Relaxed surfaces of ZnSb2 (P21/c)

Miller indices refer to the conventional cell with roughly a = 10.1 Å, b = 8.5 Å, c = 8.9 Å, beta = 102.6°. A slab's termination, or an adsorbate's site, needn't be the most stable one. Unless it was free, the lattice is the bulk crystal's, which may come from another functional.

A (100) slab (32 Sb and 16 Zn atoms), relaxed in r2SCAN:
48
Lattice="8.493 0 0 0 8.8412 0 0 0 32.0678" pbc="T T F"
Sb 0.572 1.122 6.969
Sb 3.674 5.543 6.969
Zn 3.069 1.114 7.739
Zn 1.178 5.535 7.739
Sb 4.245 3.308 8.642
Sb 0.001 7.728 8.642
Sb 0.047 3.335 8.682
Sb 4.2 7.755 8.682
Zn 6.381 3.317 10.207
Zn 6.359 7.738 10.207
Sb 2.165 3.305 10.566
Sb 2.081 7.726 10.566
Sb 6.323 1.106 11.585
Sb 6.417 5.527 11.585
Zn 2.129 1.094 11.958
Zn 2.118 5.514 11.958
Sb 8.431 1.015 13.449
Sb 4.309 5.435 13.449
Sb 4.273 1.181 13.505
Sb 8.467 5.602 13.505
Zn 5.08 3.322 14.896
Zn 7.66 7.743 14.896
Sb 7.769 3.297 15.016
Sb 4.97 7.718 15.016
Sb 3.523 3.334 17.052
Sb 0.724 7.755 17.052
Zn 0.833 3.309 17.171
Zn 3.413 7.73 17.171
Sb 4.22 1.029 18.563
Sb 0.062 1.196 18.619
Sb 0.026 5.45 18.563
Sb 4.184 5.617 18.619
Zn 6.364 1.117 20.11
Zn 6.375 5.538 20.11
Sb 2.17 1.105 20.483
Sb 2.076 5.525 20.483
Sb 6.412 3.326 21.502
Sb 6.328 7.747 21.502
Zn 2.134 3.314 21.861
Zn 2.112 7.735 21.861
Sb 4.293 3.297 23.386
Sb 8.492 3.324 23.426
Sb 4.248 7.744 23.426
Sb 8.446 7.717 23.386
Zn 5.424 1.097 24.329
Zn 7.315 5.517 24.329
Sb 7.921 1.089 25.099
Sb 4.818 5.509 25.099

A (110) slab (32 Sb and 16 Zn atoms), relaxed in r2SCAN:
48
Lattice="8.8412 0 0 -2.2101 13.0532 0 0 0 25.1107" pbc="T T F"
Sb -1.088 11.358 7.162
Sb 5.528 6.624 7.508
Sb 1.091 6.739 7.525
Sb 7.773 0.018 7.742
Zn 3.287 2.645 7.708
Zn 7.775 2.628 7.668
Sb 3.294 0.028 7.783
Sb 1.104 3.966 7.977
Zn 3.324 11.732 8.049
Sb 5.537 3.855 8.054
Zn 3.325 6.982 9.004
Sb -1.132 7.245 9.244
Zn -1.109 9.906 9.411
Sb 3.341 9.63 9.612
Sb 3.303 0.165 10.62
Sb 7.736 0.235 10.58
Sb 1.029 3.866 10.822
Sb 5.597 3.857 10.891
Sb 0.995 10.428 11.014
Sb 5.658 10.503 11.021
Zn 7.739 5.449 11.221
Sb 3.309 5.492 11.288
Zn 1.11 1.3 11.467
Zn 5.507 1.275 11.464
Zn 1.101 10.23 13.643
Zn 5.545 10.255 13.647
Sb 7.744 6.038 13.823
Zn 3.313 6.081 13.89
Sb 5.394 1.027 14.089
Sb 1.215 1.102 14.097
Sb 5.455 7.673 14.219
Sb 1.182 7.664 14.289
Sb 3.316 11.295 14.531
Sb -1.092 11.365 14.49
Sb 7.711 1.9 15.499
Zn 3.32 1.624 15.7
Sb 3.343 4.285 15.866
Zn 7.727 4.548 16.107
Sb 1.107 7.564 17.134
Sb 5.515 7.675 17.057
Zn 5.518 12.851 17.062
Sb -1.083 11.502 17.327
Zn -1.076 8.885 17.402
Zn 3.277 8.902 17.443
Sb 3.279 11.512 17.368
Sb 1.12 4.791 17.586
Sb 5.524 4.906 17.603
Sb 3.299 0.172 17.949

A (210) slab (48 Sb and 24 Zn atoms), relaxed in r2SCAN with the first 40 atoms held:
72
Lattice="8.8412 0 0 -2.2101 19.6666 0 0 0 28.9153" pbc="T T F"
Sb -1.096 14.719 11.421
Zn 3.314 14.679 11.58
Zn 3.318 9.866 11.758
Sb -1.114 10.025 11.802
Zn 1.103 3.612 12.003
Zn 5.524 3.598 12.011
Sb 1.016 6.249 12.207
Sb 5.608 6.237 12.247
Sb 1.194 16.074 12.428
Sb 5.444 16.086 12.387
Zn 1.108 18.711 12.632
Zn 5.528 18.725 12.624
Sb 3.325 12.299 12.833
Zn -1.107 12.457 12.877
Zn 7.739 7.644 13.055
Sb 3.307 7.604 13.214
Sb -1.103 19.442 13.809
Sb 3.318 19.39 13.84
Sb 1.187 2.52 14.416
Sb 5.437 2.479 14.407
Sb 1.024 12.468 14.499
Sb 5.615 12.509 14.508
Sb 1.104 15.212 15.106
Sb 5.524 15.265 15.076
Sb 7.745 7.384 15.701
Zn 3.314 7.344 15.861
Zn 3.318 2.531 16.039
Sb 7.728 2.689 16.082
Zn -1.107 15.944 16.283
Zn 3.314 15.93 16.291
Sb -1.194 18.581 16.488
Sb 3.398 18.568 16.528
Sb 1.194 8.739 16.708
Sb 5.444 8.751 16.668
Zn 1.108 11.376 16.913
Zn 5.528 11.39 16.905
Sb 3.325 4.963 17.114
Zn 7.734 5.122 17.157
Zn 7.739 0.309 17.335
Sb 3.307 0.269 17.495
Sb 1.147 2.444 6.896
Zn 5.552 2.282 7.902
Sb 7.739 3.765 8.044
Sb 3.355 3.744 8.131
Sb 3.338 19.404 8.457
Zn 1.116 0.663 8.822
Zn 7.762 6.25 8.837
Zn 3.292 6.23 8.891
Sb 5.526 7.269 9.597
Sb 1.109 7.355 9.573
Sb 5.459 10.037 10.076
Sb 1.168 10.102 10.1
Sb 3.311 0.088 10.196
Sb 7.765 0.146 10.204
Sb 3.315 2.849 10.835
Sb 7.733 2.93 10.772
Sb -1.105 12.139 18.08
Sb 3.319 12.058 18.144
Sb 3.287 14.842 18.711
Sb -1.1 14.9 18.72
Sb 1.043 4.886 18.816
Sb 5.593 4.951 18.839
Sb 1.102 7.633 19.343
Sb 5.526 7.719 19.318
Zn 7.76 8.758 20.025
Zn 3.29 8.737 20.078
Zn 1.094 14.325 20.093
Sb 5.504 15.25 20.458
Sb -1.144 11.244 20.785
Sb 3.314 11.223 20.871
Zn 5.5 12.706 21.014
Sb 1.064 12.544 22.019

A (120) slab (48 Sb and 24 Zn atoms), relaxed in r2SCAN with the first 24 atoms held:
72
Lattice="8.8412 0 0 4.421 21.5673 0 0 0 27.8389" pbc="T T F"
Zn 1.107 0.497 12.703
Sb 5.517 0.559 12.855
Sb 10.028 9.647 12.944
Sb 7.648 20.439 12.852
Sb 12.239 20.453 12.892
Sb 5.437 9.608 12.962
Zn 3.318 5.792 13.581
Zn 7.738 5.798 13.566
Zn 7.734 13.369 13.597
Sb 3.325 13.215 13.657
Sb 5.524 16.934 13.692
Sb 9.945 16.91 13.748
Sb 5.528 7.056 14.146
Sb 9.948 7.08 14.091
Zn 3.318 10.621 14.241
Sb 7.728 10.774 14.182
Zn 7.734 18.198 14.258
Zn 12.155 18.192 14.273
Sb 7.654 3.537 14.947
Sb 9.865 14.343 14.894
Sb 5.615 14.382 14.877
Sb 1.114 1.863 14.984
Sb 3.405 3.551 14.987
Zn 5.524 1.926 15.136
Sb 7.839 6.682 6.876
Sb 3.237 6.766 6.987
Sb 1.151 4.827 7.153
Zn 5.533 5.571 7.634
Sb 3.324 0.702 8.843
Sb 7.707 0.551 8.856
Sb 7.739 7.723 9.499
Zn 1.099 4.206 9.7
Sb 3.305 7.661 9.673
Sb 5.556 4.037 9.867
Zn 5.578 18.396 10.15
Sb 7.737 19.76 10.079
Zn 5.539 1.365 10.237
Zn 9.897 18.413 10.184
Sb 12.158 19.629 10.176
Sb 1.066 1.629 10.32
Zn 5.559 8.528 10.565
Zn 9.906 8.574 10.556
Sb 3.234 5.165 11.034
Sb 7.841 5.282 10.992
Sb 7.75 14.068 10.996
Sb 5.599 15.925 11.018
Sb 9.88 15.945 11.063
Zn 3.32 14.799 11.563
Zn 7.732 9.191 16.276
Sb 10.013 8.045 16.776
Sb 5.453 8.065 16.821
Sb 3.302 9.922 16.843
Sb 12.052 18.708 16.847
Sb 7.818 18.825 16.805
Zn 9.988 15.416 17.283
Zn 5.493 15.462 17.274
Sb 5.565 0.794 17.519
Zn 1.092 1.058 17.602
Sb 7.735 4.361 17.663
Zn 1.155 5.577 17.655
Zn 5.475 5.594 17.689
Sb 3.316 4.229 17.76
Sb 5.496 19.953 17.972
Zn 9.953 19.784 18.139
Sb 7.747 16.328 18.166
Sb 12.154 16.267 18.34
Sb 3.308 1.721 18.996
Sb 7.765 1.872 18.983
Zn 5.519 18.419 20.205
Sb 9.901 19.163 20.686
Sb 7.815 17.224 20.852
Sb 12.054 17.308 20.963
